Relaxed structures: Pm-3n Mo3Ga(111) on P21/m V2O5(001)

1 cell of Mo3Ga(111) on 2 of V2O5(001), with [1-10] along [010]; the film is strained by +3.4% and +1.7% in the plane and −2.0% along its normal. The learned potential PET-MAD placed the film on the substrate, for up to three pairs of terminations. DFT then relaxed up to 6 Å on each side of the interface, with the rest of the substrate held and the rest of the film rigid, and the same atoms of each slab alone.

The interface (9 Ga, 27 Mo, 60 O and 24 V atoms), relaxed in r2SCAN+rVV10:
120
Lattice="-7.0981 0 0 -3.549 -6.2482 0 0 0 46.08" pbc="T T F"
O -7.982 -4.368 6.546
O -4.433 -4.368 6.546
O -4.438 -0.365 7.928
O -0.889 -0.365 7.928
V -7.984 -4.764 8.05
V -4.435 -4.764 8.05
O -9.762 -4.739 8.662
O -6.213 -4.739 8.662
O -7.988 -2.866 8.792
O -4.439 -2.866 8.792
V -4.439 -1.341 9.348
V -0.89 -1.341 9.348
O -6.213 -1.039 9.809
O -2.664 -1.039 9.809
O -7.989 -5.428 10.29
O -4.439 -5.428 10.29
V -9.764 -5.114 10.736
V -6.215 -5.114 10.736
O -6.213 -3.585 11.265
O -2.664 -3.585 11.265
O -7.988 -1.719 11.437
O -4.439 -1.719 11.437
V -6.214 -1.681 12.041
V -2.665 -1.681 12.041
O -9.76 -6.097 12.167
O -6.211 -6.097 12.167
O -7.985 -4.295 13.538
O -4.436 -4.295 13.538
O -6.211 -2.102 13.548
O -2.662 -2.102 13.548
O -4.436 -0.3 14.919
O -0.887 -0.3 14.919
V -7.985 -4.694 15.063
V -4.436 -4.694 15.063
O -9.76 -4.689 15.663
O -6.211 -4.689 15.663
O -7.985 -2.823 15.817
O -4.436 -2.823 15.817
V -4.436 -1.274 16.349
V -0.887 -1.274 16.349
O -6.211 -0.961 16.82
O -2.662 -0.961 16.82
O -7.985 -5.398 17.263
O -4.436 -5.398 17.263
V -9.76 -5.086 17.734
V -6.211 -5.086 17.734
O -6.211 -3.537 18.265
O -2.662 -3.537 18.265
O -7.985 -1.671 18.419
O -4.436 -1.671 18.419
V -6.211 -1.665 19.02
V -2.662 -1.665 19.02
O -9.76 -6.059 19.164
O -6.211 -6.059 19.164
O -7.985 -4.258 20.534
O -4.436 -4.258 20.534
O -6.211 -2.064 20.545
O -2.662 -2.064 20.545
O -4.517 -0.269 21.904
V -7.984 -4.557 22.058
V -4.429 -4.579 22.057
O -0.842 -0.251 22.073
O -6.209 -4.702 22.66
O -2.657 -4.629 22.799
O -7.977 -2.8 22.823
O -4.462 -2.795 22.824
V -4.445 -1.2 23.264
V -0.924 -1.266 23.421
O -2.75 -1.006 23.936
O -6.16 -1.06 24.072
O -7.982 -5.478 24.341
O -4.409 -5.472 24.398
V -6.197 -5.126 24.575
V -9.745 -5.152 24.66
O -6.231 -3.592 25.3
O -0.999 -1.748 25.414
O -2.663 -3.805 25.773
V -6.336 -1.881 25.901
O -4.378 -1.847 26.062
O -6.113 -6.052 26.224
V -2.613 -1.706 26.269
O -9.635 -6.182 26.359
Mo -9.438 -4.708 27.679
O -2.018 -2.701 27.84
O -7.013 -1.645 27.802
Mo -5.058 -1.161 27.89
Mo -6.625 -5.561 27.987
Ga -4.714 -3.805 28.667
Mo -7.492 -3.217 29.063
Mo -2.9 -1.53 29.23
Mo -0.201 -0.12 29.265
Ga -8.298 -5.774 30.055
Mo -5.568 -2.158 30.614
Mo -5.587 -5.317 30.671
Mo -2.917 -3.745 30.682
Ga -1.136 -1.671 31.332
Mo -7.379 -4.226 32.048
Mo -10.067 -5.814 32.055
Mo -3.795 -1.14 32.055
Ga -4.716 -3.72 32.748
Mo -2.048 -3.213 33.437
Mo -6.473 -1.644 33.436
Mo -2.05 -0.077 33.436
Ga -8.257 -5.809 34.134
Mo -3.8 -5.313 34.819
Mo -6.524 -3.728 34.816
Mo -3.81 -2.123 34.815
Ga -1.159 -1.637 35.569
Mo -6.49 -5.789 36.241
Mo -9.145 -4.252 36.243
Mo -5.583 -1.111 36.241
Ga -4.707 -3.716 36.774
Mo -3.876 -6.226 37.663
Mo -7.265 -3.194 37.663
Mo -2.986 -1.72 37.658
Ga -8.26 -5.798 38.324
Mo -5.644 -5.149 38.825
Mo -2.995 -3.812 38.815
Mo -5.451 -2.163 38.818
Ga -1.156 -1.623 39.592

The strained slab of Pm-3n Mo3Ga(111) alone (9 Ga and 27 Mo atoms), relaxed in r2SCAN+rVV10:
36
Lattice="-7.0981 0 0 -3.549 -6.2482 0 0 0 25.6" pbc="T T F"
Mo -6.439 -5.61 7.075
Mo -9.175 -4.474 7.073
Mo -5.233 -1.19 7.077
Ga -4.593 -3.737 7.446
Mo -7.356 -3.313 8.144
Mo -2.842 -1.525 8.146
Mo -7.143 -0.134 8.138
Ga -8.142 -5.828 9.101
Mo -5.466 -5.299 9.585
Mo -2.818 -3.733 9.585
Mo -5.492 -2.183 9.582
Ga -1.043 -1.653 10.254
Mo -9.974 -5.816 11.01
Mo -7.232 -4.206 11.006
Mo -3.68 -1.184 11.009
Ga -4.593 -3.734 11.709
Mo -1.934 -3.219 12.385
Mo -6.359 -1.649 12.384
Mo -1.936 -0.082 12.384
Ga -8.143 -5.814 13.082
Mo -3.686 -5.318 13.767
Mo -6.41 -3.733 13.764
Mo -3.696 -2.128 13.763
Ga -1.045 -1.643 14.517
Mo -6.376 -5.794 15.189
Mo -9.031 -4.258 15.191
Mo -5.469 -1.116 15.189
Ga -4.593 -3.721 15.722
Mo -3.762 -6.231 16.61
Mo -7.151 -3.2 16.611
Mo -2.872 -1.726 16.606
Ga -8.146 -5.804 17.272
Mo -5.53 -5.154 17.772
Mo -2.881 -3.818 17.762
Mo -5.337 -2.168 17.766
Ga -1.042 -1.628 18.539

The interface (9 Ga, 27 Mo, 60 O and 24 V atoms), relaxed in r2SCAN+rVV10:
120
Lattice="-7.0981 0 0 -3.549 -6.2482 0 0 0 46.08" pbc="T T F"
O -7.982 -4.368 6.635
O -4.433 -4.368 6.635
O -4.438 -0.365 8.016
O -0.889 -0.365 8.016
V -7.984 -4.764 8.139
V -4.435 -4.764 8.139
O -9.762 -4.739 8.751
O -6.213 -4.739 8.751
O -7.988 -2.866 8.881
O -4.439 -2.866 8.881
V -4.439 -1.341 9.437
V -0.89 -1.341 9.437
O -6.213 -1.039 9.898
O -2.664 -1.039 9.898
O -7.989 -5.428 10.379
O -4.439 -5.428 10.379
V -9.764 -5.114 10.825
V -6.215 -5.114 10.825
O -6.213 -3.585 11.354
O -2.664 -3.585 11.354
O -7.988 -1.719 11.526
O -4.439 -1.719 11.526
V -6.214 -1.681 12.13
V -2.665 -1.681 12.13
O -9.76 -6.097 12.256
O -6.211 -6.097 12.256
O -7.985 -4.295 13.627
O -4.436 -4.295 13.627
O -6.211 -2.102 13.637
O -2.662 -2.102 13.637
O -4.436 -0.3 15.008
O -0.887 -0.3 15.008
V -7.985 -4.694 15.152
V -4.436 -4.694 15.152
O -9.76 -4.689 15.752
O -6.211 -4.689 15.752
O -7.985 -2.823 15.906
O -4.436 -2.823 15.906
V -4.436 -1.274 16.437
V -0.887 -1.274 16.437
O -6.211 -0.961 16.908
O -2.662 -0.961 16.908
O -7.985 -5.398 17.352
O -4.436 -5.398 17.352
V -9.76 -5.086 17.823
V -6.211 -5.086 17.823
O -6.211 -3.537 18.354
O -2.662 -3.537 18.354
O -7.985 -1.671 18.508
O -4.436 -1.671 18.508
V -6.211 -1.665 19.108
V -2.662 -1.665 19.108
O -9.76 -6.059 19.252
O -6.211 -6.059 19.252
O -7.985 -4.258 20.623
O -4.436 -4.258 20.623
O -6.211 -2.064 20.633
O -2.662 -2.064 20.633
O -4.424 -0.233 21.979
V -4.438 -4.618 22.137
O -0.869 -0.287 22.13
V -7.986 -4.512 22.158
O -9.75 -4.691 22.765
O -6.213 -4.692 22.804
O -4.46 -2.8 22.821
O -7.961 -2.77 22.953
V -4.436 -1.228 23.284
V -0.893 -1.218 23.538
O -2.789 -1.008 24.066
O -6.043 -0.959 24.164
O -4.436 -5.503 24.405
O -7.986 -5.187 24.58
V -9.784 -5.061 24.738
V -6.184 -4.959 24.794
O -2.965 -3.454 25.146
O -5.987 -3.442 25.391
O -7.964 -1.679 25.53
V -2.626 -1.845 25.909
V -6.162 -1.556 26.123
O -6.124 -6.03 26.295
O -9.879 -5.904 26.569
O -4.342 -1.692 26.747
O -2.243 -3.164 27.366
O -6.714 -2.249 27.614
Ga -5.953 -5.584 28.071
Mo -2.913 -4.942 28.386
Mo -3.477 -2.175 28.591
Mo -7.874 -3.361 28.735
Ga -6.014 -1.356 29.378
Mo -7.818 -5.558 30.013
Mo -5.009 -4.08 29.979
Mo -1.714 -0.982 30.043
Ga -2.476 -3.543 30.788
Mo -10.475 -6.106 31.359
Mo -6.884 -3.008 31.371
Mo -4.243 -1.452 31.4
Ga -6.023 -5.578 32.077
Mo -8.683 -5.115 32.788
Mo -4.263 -3.52 32.792
Mo -1.57 -1.932 32.772
Ga -6.021 -1.44 33.478
Mo -4.236 -5.604 34.176
Mo -6.912 -4.037 34.176
Mo -3.36 -0.925 34.177
Ga -2.471 -3.521 34.874
Mo -8.654 -6.08 35.548
Mo -5.12 -3.04 35.55
Mo -7.845 -1.426 35.547
Ga -6.019 -5.598 36.305
Mo -3.365 -5.065 36.999
Mo -7.796 -3.52 36.999
Mo -3.348 -1.952 36.996
Ga -6.017 -1.425 37.45
Mo -7.828 -5.688 38.39
Mo -5.199 -3.943 38.392
Mo -1.482 -0.895 38.389
Ga -2.474 -3.51 39.065
Mo -10.223 -6.114 39.482
Mo -7.011 -2.768 39.494
Mo -4.355 -1.619 39.49

The strained slab of Pm-3n Mo3Ga(111) alone (9 Ga and 27 Mo atoms), relaxed in r2SCAN+rVV10:
36
Lattice="-7.0981 0 0 -3.549 -6.2482 0 0 0 25.6" pbc="T T F"
Ga -6.015 -5.539 7.093
Mo -3.243 -5.08 7.859
Mo -7.801 -3.343 7.865
Mo -3.473 -1.981 7.861
Ga -6.036 -1.368 8.302
Mo -7.857 -5.466 8.99
Mo -5.045 -3.965 8.992
Mo -1.633 -0.941 8.991
Ga -2.477 -3.457 9.853
Mo -10.454 -6.035 10.413
Mo -6.933 -2.934 10.408
Mo -4.24 -1.394 10.411
Ga -6.029 -5.536 11.081
Mo -8.671 -5.043 11.841
Mo -4.287 -3.452 11.844
Mo -1.579 -1.861 11.84
Ga -6.027 -1.367 12.525
Mo -4.242 -5.53 13.223
Mo -6.918 -3.963 13.222
Mo -3.366 -0.852 13.223
Ga -2.478 -3.447 13.92
Mo -8.66 -6.007 14.594
Mo -5.126 -2.966 14.597
Mo -7.852 -1.353 14.594
Ga -6.025 -5.524 15.351
Mo -3.371 -4.991 16.045
Mo -7.802 -3.446 16.046
Mo -3.354 -1.879 16.043
Ga -6.024 -1.352 16.496
Mo -7.834 -5.614 17.437
Mo -5.206 -3.87 17.439
Mo -1.488 -0.821 17.436
Ga -2.481 -3.436 18.111
Mo -10.23 -6.041 18.529
Mo -7.017 -2.694 18.541
Mo -4.362 -1.546 18.536
